Relaxed surfaces of NbWC (P4/nmm)

Miller indices refer to the conventional cell with roughly a = 3.2 Å, c = 7.8 Å. A slab's termination, or an adsorbate's site, needn't be the most stable one. Unless it was free, the lattice is the bulk crystal's, which may come from another functional.

A (110) slab (8 C, 8 Nb and 8 W atoms), relaxed in RPBE:
24
Lattice="4.5662 0 0 0 7.7033 0 0 0 21.6293" pbc="T T F"
C 2.283 1.091 7.299
C 0 6.612 7.299
W 2.283 3.153 7.448
W 0 4.551 7.448
Nb 0 1.042 7.544
Nb 2.283 6.661 7.544
C 0 1.063 9.671
Nb 2.283 1.126 9.717
W 0 3.192 9.663
W 2.283 4.511 9.663
Nb 0 6.578 9.717
C 2.283 6.64 9.671
Nb 0 1.126 11.912
Nb 2.283 6.578 11.912
C 2.283 1.063 11.958
W 2.283 3.192 11.967
W 0 4.511 11.967
C 0 6.64 11.958
Nb 2.283 1.042 14.086
Nb 0 6.661 14.086
W 0 3.153 14.181
W 2.283 4.551 14.181
C 0 1.091 14.33
C 2.283 6.612 14.33

A (110) slab with H added as an adsorbate (16 C, 1 H, 16 Nb and 16 W atoms), relaxed in RPBE with the first 24 atoms held:
49
Lattice="4.5662 7.7033 0 -4.5662 7.7033 0 0 0 21.6293" pbc="T T F"
C 0 6.612 6.049
C -2.283 8.794 6.049
C 2.283 8.794 6.049
C 0 14.316 6.049
W 0 4.551 6.198
W -2.283 10.856 6.198
W 2.283 10.856 6.198
W 0 12.254 6.198
Nb 0 1.042 6.294
Nb -2.283 6.661 6.294
Nb 2.283 6.661 6.294
Nb 0 8.746 6.294
C 0 1.063 8.421
W 0 3.192 8.413
W -2.283 4.511 8.413
W 2.283 4.511 8.413
C -2.283 6.64 8.421
C 2.283 6.64 8.421
C 0 8.766 8.421
W 0 10.895 8.413
Nb 0 6.578 8.467
Nb -2.283 8.829 8.467
Nb 2.283 8.829 8.467
Nb 0 14.281 8.467
Nb -0.001 1.12 10.669
W -0.004 4.514 10.713
Nb -2.282 6.583 10.669
C -0.001 6.644 10.701
Nb 2.283 6.581 10.657
C -2.277 8.775 10.712
Nb 0 8.826 10.657
C 2.284 8.762 10.701
W -2.287 10.91 10.739
W 2.287 10.893 10.713
W 0.004 12.2 10.739
C -0.006 14.335 10.712
Nb 0.004 6.664 12.828
Nb -2.286 8.734 12.837
Nb 2.279 8.743 12.828
Nb 0.002 14.375 12.837
W -0.004 3.152 12.925
W -2.279 4.551 12.925
W 2.283 4.537 12.981
W 0 10.869 12.981
C -0.005 1.094 13.083
C -2.278 6.609 13.083
C 2.279 6.604 13.061
C 0.004 8.802 13.061
H -1.142 11.555 14.302

A (110) slab with H added as an adsorbate (16 C, 1 H, 16 Nb and 16 W atoms), relaxed in RPBE with the first 24 atoms held:
49
Lattice="4.5662 7.7033 0 -4.5662 7.7033 0 0 0 21.6293" pbc="T T F"
C 0 6.612 6.049
C -2.283 8.794 6.049
C 2.283 8.794 6.049
C 0 14.316 6.049
W 0 4.551 6.198
W -2.283 10.856 6.198
W 2.283 10.856 6.198
W 0 12.254 6.198
Nb 0 1.042 6.294
Nb -2.283 6.661 6.294
Nb 2.283 6.661 6.294
Nb 0 8.746 6.294
C 0 1.063 8.421
W 0 3.192 8.413
W -2.283 4.511 8.413
W 2.283 4.511 8.413
C -2.283 6.64 8.421
C 2.283 6.64 8.421
C 0 8.766 8.421
W 0 10.895 8.413
Nb 0 6.578 8.467
Nb -2.283 8.829 8.467
Nb 2.283 8.829 8.467
Nb 0 14.281 8.467
Nb 0.003 1.127 10.664
W 0.001 4.504 10.727
Nb -2.283 6.572 10.664
C -0.001 6.638 10.707
Nb 2.283 6.586 10.657
C -2.283 8.763 10.716
Nb -0.003 8.83 10.664
C 2.283 8.767 10.706
W -2.283 10.894 10.713
W 2.283 10.894 10.722
W -0.001 12.207 10.727
C 0.001 14.341 10.707
Nb 0 6.669 12.833
Nb -2.283 8.746 12.848
Nb 2.283 8.752 12.832
Nb 0 14.373 12.833
W 0.003 3.155 12.941
W -2.283 4.543 12.934
W 2.283 4.567 12.939
W -0.003 10.858 12.941
C -0.011 1.088 13.068
C -2.283 6.609 13.079
C 2.283 6.622 13.067
C 0.011 8.791 13.068
H -2.283 10.643 13.929

A (110) slab with S added as an adsorbate (16 C, 16 Nb, 1 S and 16 W atoms), relaxed in RPBE with the first 24 atoms held:
49
Lattice="4.5662 7.7033 0 -4.5662 7.7033 0 0 0 21.6293" pbc="T T F"
C 0 6.612 6.049
C -2.283 8.794 6.049
C 2.283 8.794 6.049
C 0 14.316 6.049
W 0 4.551 6.198
W -2.283 10.856 6.198
W 2.283 10.856 6.198
W 0 12.254 6.198
Nb 0 1.042 6.294
Nb -2.283 6.661 6.294
Nb 2.283 6.661 6.294
Nb 0 8.746 6.294
C 0 1.063 8.421
W 0 3.192 8.413
W -2.283 4.511 8.413
W 2.283 4.511 8.413
C -2.283 6.64 8.421
C 2.283 6.64 8.421
C 0 8.766 8.421
W 0 10.895 8.413
Nb 0 6.578 8.467
Nb -2.283 8.829 8.467
Nb 2.283 8.829 8.467
Nb 0 14.281 8.467
Nb 0 1.112 10.646
W 0 4.506 10.725
Nb -2.267 6.581 10.668
C 0 6.631 10.721
Nb 2.267 6.58 10.668
C -2.28 8.772 10.696
Nb 0 8.848 10.663
C 2.28 8.772 10.696
W -2.285 10.91 10.742
W 2.285 10.91 10.743
W 0 12.222 10.722
C 0 14.341 10.704
Nb -2.286 8.749 12.816
Nb 2.286 8.749 12.817
Nb 0 14.348 12.83
W 0 3.095 12.946
Nb 0.001 6.677 12.874
W -0.001 10.892 12.937
W -2.263 4.57 12.969
W 2.259 4.571 12.97
C -2.312 6.645 13.032
C 2.311 6.645 13.032
C 0 1.058 13.061
C 0 8.827 13.081
S 0.001 4.767 14.613

A (110) slab with S added as an adsorbate (16 C, 16 Nb, 1 S and 16 W atoms), relaxed in RPBE with the first 24 atoms held:
49
Lattice="4.5662 7.7033 0 -4.5662 7.7033 0 0 0 21.6293" pbc="T T F"
C 0 6.612 6.049
C -2.283 8.794 6.049
C 2.283 8.794 6.049
C 0 14.316 6.049
W 0 4.551 6.198
W -2.283 10.856 6.198
W 2.283 10.856 6.198
W 0 12.254 6.198
Nb 0 1.042 6.294
Nb -2.283 6.661 6.294
Nb 2.283 6.661 6.294
Nb 0 8.746 6.294
C 0 1.063 8.421
W 0 3.192 8.413
W -2.283 4.511 8.413
W 2.283 4.511 8.413
C -2.283 6.64 8.421
C 2.283 6.64 8.421
C 0 8.766 8.421
W 0 10.895 8.413
Nb 0 6.578 8.467
Nb -2.283 8.829 8.467
Nb 2.283 8.829 8.467
Nb 0 14.281 8.467
Nb -0.003 1.128 10.648
Nb 2.286 6.576 10.648
W 0.009 4.499 10.749
Nb -2.281 6.578 10.672
C 0.008 6.632 10.711
C -2.291 8.775 10.711
Nb -0.003 8.828 10.672
C 2.283 8.761 10.696
W -2.292 10.907 10.749
W 2.286 10.89 10.711
W -0.003 12.22 10.711
C 0 14.349 10.696
Nb 0.002 6.706 12.828
Nb -2.285 8.7 12.828
Nb 2.271 8.764 12.817
Nb 0.012 14.346 12.817
W -2.283 4.518 12.914
W 0 10.889 12.914
C -0.022 1.059 13.025
W -0.007 3.101 13.032
W 2.291 4.602 13.032
C 2.305 6.644 13.025
C -2.278 6.585 13.084
C -0.005 8.822 13.084
S 1.142 3.852 14.934
